Relaxed structures from a DFT study of Ta at the Σ11 (113)[1-10] symmetric tilt grain boundary in fcc Ir

They can include metastable forms and reference structures, such as a clean host or a free molecule. Learned potentials proposed many of the starting structures, and made any amorphous part.

A slab (Ir153Ta), relaxed in r2SCAN with the first 21 atoms held:
154
Lattice="9.5158 -4.5086 0 0 9.0173 0 0 0 37.1" pbc="T T F"
Ir 2.036 0.199 17.839
Ir 4.755 0.199 17.839
Ir 7.474 0.199 17.839
Ir 0.677 4.708 17.839
Ir 3.396 4.707 17.839
Ir 6.114 4.707 17.839
Ir 8.833 4.707 17.839
Ir 7.474 -2.278 19.133
Ir 0.677 2.231 19.133
Ir 3.396 2.231 19.133
Ir 6.114 2.231 19.133
Ir 8.833 2.231 19.133
Ir 2.036 6.739 19.133
Ir 4.755 6.739 19.133
Ir 2.036 0.206 20.416
Ir 4.755 0.206 20.416
Ir 7.474 0.206 20.416
Ir 0.677 4.715 20.416
Ir 3.396 4.715 20.416
Ir 6.114 4.715 20.416
Ir 8.833 4.715 20.416
Ir 4.755 -2.203 6.491
Ir 7.473 -2.203 6.491
Ir 0.676 2.306 6.491
Ir 3.395 2.306 6.491
Ir 6.114 2.306 6.491
Ir 8.833 2.306 6.491
Ir 2.036 6.815 6.491
Ir 0.674 -0.181 7.387
Ir 3.393 -0.181 7.388
Ir 6.112 -0.181 7.387
Ir 8.83 -0.181 7.388
Ir 2.033 4.328 7.388
Ir 4.752 4.328 7.388
Ir 7.471 4.328 7.387
Ir 6.114 -2.697 8.664
Ir 8.832 -2.697 8.664
Ir 2.036 1.812 8.664
Ir 4.754 1.812 8.664
Ir 7.473 1.812 8.664
Ir 0.676 6.32 8.664
Ir 3.395 6.32 8.664
Ir 2.037 -0.617 9.79
Ir 4.756 -0.617 9.791
Ir 7.475 -0.617 9.791
Ir 0.678 3.891 9.791
Ir 3.397 3.891 9.791
Ir 6.115 3.891 9.791
Ir 8.834 3.891 9.791
Ir 7.472 -3.077 10.941
Ir 0.675 1.432 10.941
Ir 3.394 1.431 10.941
Ir 6.113 1.432 10.941
Ir 8.832 1.432 10.941
Ir 2.035 5.94 10.941
Ir 4.753 5.94 10.941
Ir 3.395 -1.028 12.098
Ir 6.113 -1.027 12.097
Ir 8.832 -1.028 12.097
Ir 2.035 3.481 12.097
Ir 4.754 3.481 12.097
Ir 7.473 3.481 12.097
Ir 0.676 7.99 12.096
Ir 8.833 -3.485 13.275
Ir 2.036 1.024 13.275
Ir 4.755 1.024 13.275
Ir 7.474 1.024 13.274
Ir 0.677 5.533 13.274
Ir 3.395 5.532 13.275
Ir 6.114 5.532 13.274
Ir 4.754 -1.438 14.423
Ir 7.473 -1.439 14.424
Ir 0.676 3.07 14.424
Ir 3.395 3.07 14.425
Ir 6.114 3.07 14.424
Ir 8.832 3.07 14.424
Ir 2.035 7.579 14.423
Ir 0.675 0.617 15.578
Ir 3.394 0.617 15.578
Ir 6.114 0.617 15.578
Ir 8.832 0.617 15.578
Ir 2.035 5.126 15.578
Ir 4.754 5.126 15.578
Ir 7.472 5.126 15.578
Ir 6.114 -1.841 16.785
Ir 8.834 -1.842 16.788
Ir 2.037 2.667 16.786
Ir 4.756 2.667 16.786
Ir 7.475 2.667 16.787
Ir 0.679 7.177 16.785
Ir 3.397 7.175 16.787
Ir 6.115 -1.836 21.468
Ir 8.836 -1.836 21.471
Ir 2.038 2.672 21.467
Ir 4.753 2.672 21.467
Ir 7.472 2.673 21.47
Ir 0.676 7.181 21.467
Ir 3.396 7.181 21.467
Ir 0.679 0.623 22.691
Ir 3.396 0.623 22.695
Ir 6.112 0.623 22.691
Ir 8.832 0.627 22.693
Ir 2.034 5.129 22.69
Ir 4.756 5.129 22.69
Ir 7.475 5.135 22.692
Ir 4.754 -1.436 23.813
Ir 7.473 -1.434 23.818
Ir 0.664 3.075 23.796
Ir 3.396 3.079 23.82
Ir 6.126 3.075 23.797
Ir 8.833 3.075 23.819
Ir 2.037 7.581 23.812
Ir 8.832 -3.475 25.009
Ir 2.042 1.032 25.011
Ir 4.748 1.031 25.011
Ir 7.474 1.034 25.009
Ir 0.678 5.539 25.01
Ir 3.395 5.532 25.005
Ir 6.113 5.538 25.009
Ir 3.394 -1.057 26.136
Ir 6.123 -0.997 26.137
Ir 2.034 3.484 26.149
Ir 4.755 3.484 26.15
Ir 0.666 8.021 26.137
Ir 8.832 -1.018 26.159
Ir 7.472 3.491 26.16
Ir 7.474 -3.068 27.319
Ir 0.686 1.445 27.319
Ir 6.105 1.445 27.319
Ir 8.834 1.44 27.319
Ir 3.396 1.462 27.345
Ir 2.042 5.937 27.321
Ir 4.748 5.936 27.322
Ir 2.047 -0.641 28.42
Ir 4.744 -0.642 28.419
Ir 7.434 -0.647 28.428
Ir 0.684 3.87 28.435
Ir 6.107 3.87 28.436
Ir 8.872 3.862 28.429
Ta 3.395 3.905 28.485
Ir 6.108 -2.647 29.711
Ir 8.841 -2.64 29.718
Ir 7.461 1.868 29.717
Ir 0.678 6.37 29.713
Ir 2.018 1.874 29.757
Ir 4.769 1.875 29.758
Ir 3.395 6.4 29.756
Ir 0.683 -0.168 30.612
Ir 6.108 -0.167 30.612
Ir 8.811 -0.162 30.592
Ir 3.395 -0.132 30.617
Ir 7.495 4.347 30.593
Ir 2.033 4.357 30.642
Ir 4.76 4.357 30.643

A slab (Ir153Ta), relaxed in r2SCAN with the first 21 atoms held:
154
Lattice="9.5158 -4.5086 0 0 9.0173 0 0 0 37.1" pbc="T T F"
Ir 2.036 0.199 17.839
Ir 4.755 0.199 17.839
Ir 7.474 0.199 17.839
Ir 0.677 4.708 17.839
Ir 3.396 4.707 17.839
Ir 6.114 4.707 17.839
Ir 8.833 4.707 17.839
Ir 7.474 -2.278 19.133
Ir 0.677 2.231 19.133
Ir 3.396 2.231 19.133
Ir 6.114 2.231 19.133
Ir 8.833 2.231 19.133
Ir 2.036 6.739 19.133
Ir 4.755 6.739 19.133
Ir 2.036 0.206 20.416
Ir 4.755 0.206 20.416
Ir 7.474 0.206 20.416
Ir 0.677 4.715 20.416
Ir 3.396 4.715 20.416
Ir 6.114 4.715 20.416
Ir 8.833 4.715 20.416
Ir 4.755 -2.202 6.493
Ir 7.473 -2.202 6.493
Ir 0.676 2.306 6.493
Ir 3.395 2.306 6.493
Ir 6.114 2.306 6.493
Ir 8.833 2.306 6.493
Ir 2.036 6.815 6.493
Ir 0.674 -0.181 7.389
Ir 3.393 -0.181 7.389
Ir 6.112 -0.181 7.389
Ir 8.83 -0.181 7.389
Ir 2.033 4.328 7.389
Ir 4.752 4.328 7.389
Ir 7.471 4.328 7.389
Ir 6.114 -2.697 8.666
Ir 8.833 -2.697 8.665
Ir 2.036 1.812 8.665
Ir 4.754 1.812 8.665
Ir 7.473 1.812 8.666
Ir 0.676 6.32 8.665
Ir 3.395 6.32 8.665
Ir 2.037 -0.617 9.792
Ir 4.756 -0.617 9.792
Ir 7.475 -0.617 9.792
Ir 0.678 3.892 9.792
Ir 3.397 3.892 9.792
Ir 6.115 3.892 9.792
Ir 8.834 3.892 9.792
Ir 7.472 -3.077 10.942
Ir 0.676 1.432 10.943
Ir 3.394 1.432 10.943
Ir 6.113 1.432 10.943
Ir 8.832 1.432 10.942
Ir 2.035 5.94 10.943
Ir 4.754 5.94 10.942
Ir 3.395 -1.028 12.098
Ir 6.113 -1.028 12.098
Ir 8.832 -1.028 12.098
Ir 2.035 3.481 12.098
Ir 4.754 3.481 12.097
Ir 7.473 3.481 12.098
Ir 0.676 7.99 12.098
Ir 8.833 -3.485 13.276
Ir 2.036 1.024 13.275
Ir 4.755 1.024 13.276
Ir 7.474 1.024 13.275
Ir 0.677 5.533 13.275
Ir 3.396 5.533 13.275
Ir 6.114 5.532 13.275
Ir 4.755 -1.438 14.425
Ir 7.473 -1.438 14.425
Ir 0.676 3.07 14.425
Ir 3.395 3.07 14.425
Ir 6.114 3.07 14.425
Ir 8.833 3.07 14.425
Ir 2.036 7.579 14.424
Ir 0.676 0.617 15.578
Ir 3.394 0.617 15.578
Ir 6.113 0.617 15.577
Ir 8.832 0.617 15.578
Ir 2.035 5.125 15.578
Ir 4.754 5.126 15.578
Ir 7.473 5.126 15.577
Ir 6.116 -1.841 16.788
Ir 8.834 -1.841 16.787
Ir 2.037 2.667 16.787
Ir 4.756 2.667 16.787
Ir 7.475 2.667 16.788
Ir 0.678 7.176 16.787
Ir 3.396 7.176 16.787
Ir 6.113 -1.837 21.466
Ir 8.834 -1.837 21.469
Ir 2.037 2.671 21.471
Ir 4.755 2.671 21.469
Ir 7.476 2.671 21.466
Ir 0.678 7.181 21.469
Ir 3.394 7.181 21.469
Ir 0.677 0.624 22.691
Ir 3.395 0.624 22.692
Ir 6.112 0.623 22.686
Ir 8.834 0.62 22.685
Ir 2.036 5.132 22.691
Ir 4.756 5.129 22.686
Ir 7.476 5.131 22.686
Ir 4.752 -1.433 23.816
Ir 7.471 -1.432 23.817
Ir 0.677 3.075 23.82
Ir 3.396 3.075 23.82
Ir 6.117 3.076 23.817
Ir 8.836 3.076 23.815
Ir 2.036 7.589 23.823
Ir 8.819 -3.483 24.983
Ir 2.036 1.035 25.02
Ir 4.768 1.024 24.982
Ir 7.474 1.024 24.995
Ir 0.673 5.536 25.002
Ir 3.399 5.535 25.002
Ir 6.112 5.533 24.995
Ir 3.393 -1.014 26.156
Ir 6.112 -1.023 26.154
Ir 8.834 -1.025 26.156
Ir 2.034 3.492 26.164
Ir 4.75 3.485 26.157
Ir 7.472 3.485 26.154
Ir 0.676 8.003 26.156
Ir 7.477 -3.075 27.303
Ir 0.686 1.449 27.339
Ir 3.386 1.449 27.34
Ir 6.111 1.434 27.303
Ir 8.821 1.451 27.295
Ir 2.036 5.949 27.295
Ir 4.767 5.959 27.296
Ir 7.474 -0.646 28.435
Ir 0.679 3.872 28.442
Ir 3.39 3.872 28.442
Ir 6.115 3.863 28.437
Ir 8.842 3.878 28.449
Ir 2.035 -0.632 28.461
Ir 4.745 -0.631 28.45
Ir 0.668 6.36 29.628
Ir 3.402 6.359 29.627
Ir 8.807 -2.655 29.683
Ir 6.073 -2.64 29.724
Ir 4.779 1.852 29.681
Ir 7.509 1.87 29.725
Ta 2.037 1.873 29.791
Ir 8.857 -0.164 30.623
Ir 6.138 -0.145 30.614
Ir 4.728 4.343 30.622
Ir 7.451 4.364 30.615
Ir 0.667 -0.162 30.662
Ir 3.403 -0.164 30.662
Ir 2.032 4.364 30.67

A slab (Ir153Ta), relaxed in r2SCAN with the first 21 atoms held:
154
Lattice="9.5158 -4.5086 0 0 9.0173 0 0 0 37.1" pbc="T T F"
Ir 2.036 0.199 17.839
Ir 4.755 0.199 17.839
Ir 7.474 0.199 17.839
Ir 0.677 4.708 17.839
Ir 3.396 4.707 17.839
Ir 6.114 4.707 17.839
Ir 8.833 4.707 17.839
Ir 7.474 -2.278 19.133
Ir 0.677 2.231 19.133
Ir 3.396 2.231 19.133
Ir 6.114 2.231 19.133
Ir 8.833 2.231 19.133
Ir 2.036 6.739 19.133
Ir 4.755 6.739 19.133
Ir 2.036 0.206 20.416
Ir 4.755 0.206 20.416
Ir 7.474 0.206 20.416
Ir 0.677 4.715 20.416
Ir 3.396 4.715 20.416
Ir 6.114 4.715 20.416
Ir 8.833 4.715 20.416
Ta 3.395 2.217 6.41
Ir 4.757 -2.206 6.483
Ir 7.457 -2.192 6.496
Ir 0.63 2.313 6.467
Ir 6.16 2.312 6.467
Ir 8.849 2.315 6.495
Ir 2.032 6.811 6.483
Ir 0.685 -0.165 7.372
Ir 3.394 -0.199 7.394
Ir 6.102 -0.165 7.373
Ir 8.83 -0.172 7.403
Ir 2.052 4.312 7.405
Ir 4.736 4.313 7.404
Ir 7.473 4.337 7.404
Ir 2.055 1.833 8.607
Ir 4.734 1.833 8.607
Ir 6.109 -2.677 8.674
Ir 8.837 -2.691 8.673
Ir 7.467 1.819 8.674
Ir 0.68 6.34 8.673
Ir 3.395 6.287 8.664
Ir 2.038 -0.599 9.793
Ir 4.756 -0.599 9.794
Ir 7.469 -0.618 9.785
Ir 0.675 3.886 9.793
Ir 3.396 3.885 9.789
Ir 6.118 3.886 9.792
Ir 8.841 3.891 9.786
Ir 7.47 -3.082 10.94
Ir 3.394 1.439 10.94
Ir 8.834 1.427 10.941
Ir 2.034 5.94 10.942
Ir 4.754 5.94 10.942
Ir 0.658 1.429 10.965
Ir 6.13 1.429 10.965
Ir 3.395 -1.023 12.089
Ir 6.111 -1.028 12.102
Ir 8.83 -1.026 12.1
Ir 2.033 3.479 12.094
Ir 4.756 3.479 12.095
Ir 7.476 3.483 12.101
Ir 0.678 7.99 12.102
Ir 8.834 -3.484 13.276
Ir 2.039 1.025 13.273
Ir 4.751 1.026 13.273
Ir 7.473 1.025 13.276
Ir 0.677 5.532 13.275
Ir 3.396 5.532 13.275
Ir 6.114 5.532 13.275
Ir 4.753 -1.439 14.424
Ir 7.472 -1.438 14.426
Ir 0.676 3.07 14.428
Ir 3.395 3.069 14.426
Ir 6.114 3.07 14.428
Ir 8.834 3.07 14.427
Ir 2.037 7.578 14.425
Ir 0.679 0.616 15.578
Ir 3.395 0.617 15.58
Ir 6.111 0.617 15.578
Ir 8.828 0.619 15.573
Ir 2.036 5.125 15.577
Ir 4.754 5.126 15.578
Ir 7.478 5.128 15.574
Ir 6.116 -1.843 16.788
Ir 8.835 -1.841 16.786
Ir 2.037 2.668 16.788
Ir 4.757 2.668 16.788
Ir 7.474 2.668 16.787
Ir 0.677 7.175 16.788
Ir 3.396 7.175 16.786
Ir 6.114 -1.837 21.468
Ir 8.833 -1.836 21.468
Ir 2.036 2.672 21.468
Ir 4.755 2.672 21.469
Ir 7.473 2.672 21.468
Ir 0.677 7.181 21.468
Ir 3.395 7.181 21.469
Ir 0.676 0.623 22.691
Ir 3.395 0.623 22.691
Ir 6.114 0.623 22.69
Ir 8.833 0.623 22.69
Ir 2.036 5.132 22.691
Ir 4.755 5.132 22.691
Ir 7.474 5.131 22.69
Ir 4.755 -1.432 23.815
Ir 7.474 -1.432 23.815
Ir 0.677 3.076 23.816
Ir 3.396 3.076 23.816
Ir 6.114 3.076 23.816
Ir 8.834 3.076 23.815
Ir 2.036 7.585 23.815
Ir 8.833 -3.48 25.004
Ir 2.036 1.029 25.005
Ir 4.755 1.029 25.005
Ir 7.474 1.029 25.004
Ir 0.677 5.537 25.005
Ir 3.396 5.537 25.005
Ir 6.115 5.537 25.004
Ir 3.394 -1.022 26.151
Ir 6.113 -1.022 26.151
Ir 8.832 -1.022 26.151
Ir 2.035 3.487 26.151
Ir 4.754 3.487 26.151
Ir 7.472 3.487 26.151
Ir 0.676 7.996 26.151
Ir 7.474 -3.069 27.312
Ir 0.677 1.44 27.312
Ir 3.396 1.44 27.312
Ir 6.115 1.44 27.312
Ir 8.834 1.44 27.312
Ir 2.037 5.948 27.312
Ir 4.755 5.948 27.312
Ir 2.036 -0.64 28.427
Ir 4.755 -0.64 28.427
Ir 7.474 -0.64 28.427
Ir 0.677 3.869 28.427
Ir 3.396 3.869 28.427
Ir 6.115 3.869 28.427
Ir 8.834 3.869 28.427
Ir 6.112 -2.63 29.716
Ir 8.831 -2.63 29.716
Ir 2.034 1.878 29.716
Ir 4.753 1.878 29.716
Ir 7.472 1.878 29.716
Ir 0.675 6.387 29.716
Ir 3.394 6.387 29.716
Ir 0.677 -0.146 30.603
Ir 3.396 -0.146 30.603
Ir 6.114 -0.146 30.603
Ir 8.833 -0.146 30.603
Ir 2.036 4.363 30.603
Ir 4.755 4.363 30.603
Ir 7.474 4.363 30.603
